Relaxed crystal structures

TiNb7 (I4/mmm), relaxed in PBEsol:
{"group": "I4/mmm", "cell": {"a": 4.625, "c": 13.001}, "sites": [["Ti", "2a", 0, 0, 0], ["Nb", "2b", 0, 0, 0.5], ["Nb", "4e", 0, 0, 0.2473], ["Nb", "8g", 0, 0.5, 0.1256]]}
